Relaxed point defects in ZnBe3Se4 (Pmn21)

Each is one defect in a periodic cell, named by the atoms that it adds and removes. Nearby atoms may have rearranged, and its site needn't be the most stable one. Unless it was free, the lattice is the bulk crystal's, which may come from another functional.

Li in place of one Be atom (Be59LiSe80Zn20, charge -1), relaxed in r2SCAN+rVV10:
160
Lattice="-14.8702 0 0 -7.4351 -6.428 12.2526 -7.4351 12.856 6.1263" pbc="T T T"
Se -9.186 2.199 2.243
Se -5.686 2.199 2.244
Se -16.712 2.284 2.179
Se -13.031 2.284 2.18
Se -14.872 -1.196 2.421
Se -7.436 -1.028 2.442
Be -16.754 4.279 3.043
Be -12.988 4.279 3.043
Li -14.872 1.087 3.069
Zn -11.181 1.077 3.065
Be -7.436 1.132 3.063
Zn -3.69 1.076 3.065
Be -9.289 4.27 3.061
Be -5.583 4.27 3.062
Se -16.827 -2.208 5.301
Se -12.916 -2.206 5.302
Se -9.403 -2.196 5.303
Se -5.468 -2.196 5.303
Se -7.435 1.232 5.306
Se -16.833 4.222 5.303
Se -12.909 4.221 5.304
Se -9.401 4.228 5.306
Se -5.471 4.228 5.307
Se -7.435 7.649 5.306
Se -14.87 7.652 5.311
Se -20.343 10.652 5.304
Se -16.833 10.656 5.309
Se -12.91 10.656 5.31
Se -9.401 10.651 5.303
Se -14.87 1.232 5.44
Se -18.575 1.033 5.503
Se -11.165 1.033 5.503
Se -18.584 7.455 5.508
Se -11.157 7.455 5.508
Be -18.575 -1.118 6.12
Be -11.167 -1.118 6.121
Zn -7.435 -1.049 6.133
Be -9.312 2.152 6.12
Be -5.557 2.151 6.12
Be -18.577 5.297 6.127
Be -11.165 5.297 6.128
Zn -14.871 5.366 6.14
Zn -7.436 5.37 6.144
Be -20.437 8.581 6.125
Be -16.734 8.585 6.127
Be -13.006 8.585 6.127
Be -9.304 8.58 6.125
Be -18.593 11.732 6.135
Be -11.15 11.732 6.134
Zn -14.872 11.806 6.144
Zn -14.872 -1.041 6.157
Be -16.712 2.154 6.169
Be -13.028 2.153 6.169
Zn -7.438 11.792 6.165
Se -16.627 -4.229 8.37
Se -13.115 -4.229 8.37
Se -9.19 -4.221 8.372
Se -5.682 -4.222 8.372
Se -18.582 -1.221 8.366
Se -11.161 -1.22 8.366
Se -20.551 2.193 8.365
Se -16.631 2.203 8.41
Se -13.111 2.203 8.411
Se -9.19 2.194 8.365
Se -18.583 5.186 8.373
Se -11.16 5.186 8.373
Se -20.535 8.571 8.363
Se -16.624 8.63 8.369
Se -13.117 8.629 8.369
Se -9.206 8.571 8.362
Se -18.601 11.629 8.372
Se -11.142 11.63 8.372
Se -14.872 -1.038 8.595
Se -7.436 -1.023 8.56
Se -22.306 5.377 8.572
Se -14.871 5.397 8.573
Be -16.721 -2.159 9.197
Be -13.021 -2.159 9.196
Be -20.449 -2.145 9.183
Be -9.293 -2.144 9.182
Zn -18.593 1.054 9.218
Be -14.87 1.118 9.211
Zn -11.148 1.054 9.219
Be -7.435 1.125 9.195
Be -20.45 4.259 9.191
Be -16.72 4.268 9.206
Be -13.021 4.267 9.206
Be -9.291 4.259 9.191
Be -22.305 7.529 9.189
Zn -18.574 7.46 9.213
Zn -11.167 7.46 9.213
Be -14.87 7.552 9.192
Be -20.469 10.642 9.172
Be -9.273 10.641 9.172
Be -16.734 10.706 9.185
Be -13.007 10.706 9.185
Se -14.87 -5.197 11.436
Se -20.339 -2.175 11.413
Se -16.833 -2.199 11.436
Se -12.909 -2.199 11.436
Se -9.404 -2.174 11.412
Se -22.305 1.229 11.437
Se -20.344 4.233 11.434
Se -16.829 4.235 11.444
Se -12.912 4.235 11.445
Se -9.398 4.232 11.434
Se -22.305 7.655 11.433
Se -14.87 7.66 11.435
Se -7.436 -5.196 11.452
Se -14.87 1.22 11.454
Se -18.578 -5.401 11.628
Se -11.164 -5.401 11.628
Se -18.585 1.04 11.642
Se -11.155 1.04 11.642
Se -18.583 7.458 11.639
Se -11.156 7.458 11.639
Be -16.737 -4.269 12.261
Be -13.004 -4.269 12.261
Be -20.413 -4.239 12.254
Be -9.328 -4.238 12.253
Zn -22.306 -1.059 12.278
Be -18.585 -1.114 12.258
Zn -14.871 -1.064 12.282
Be -11.157 -1.114 12.258
Be -24.169 2.162 12.255
Be -20.441 2.162 12.255
Be -16.732 2.164 12.263
Be -13.008 2.164 12.263
Be -18.588 5.307 12.262
Be -11.153 5.308 12.262
Zn -22.306 5.381 12.273
Zn -14.871 5.386 12.284
Be -24.17 8.594 12.255
Be -20.439 8.594 12.254
Be -16.734 8.594 12.259
Be -13.006 8.593 12.259
Se -18.565 -1.187 14.495
Se -11.179 -1.187 14.496
Se -24.058 2.208 14.495
Se -20.554 2.208 14.495
Se -16.621 2.217 14.5
Se -13.121 2.217 14.501
Se -26.019 5.205 14.499
Se -18.594 5.204 14.498
Se -22.307 -1.021 14.699
Se -14.872 -1.026 14.706
Se -22.307 5.404 14.698
Se -14.872 5.41 14.708
Zn -26.028 1.078 15.337
Be -22.305 1.122 15.32
Zn -18.583 1.078 15.337
Be -14.87 1.128 15.32
Be -24.156 4.272 15.322
Be -20.457 4.272 15.322
Be -16.725 4.28 15.324
Be -13.017 4.28 15.325
Zn -26.023 7.485 15.337
Zn -18.588 7.484 15.337
Be -22.306 7.556 15.324
Be -14.871 7.562 15.348
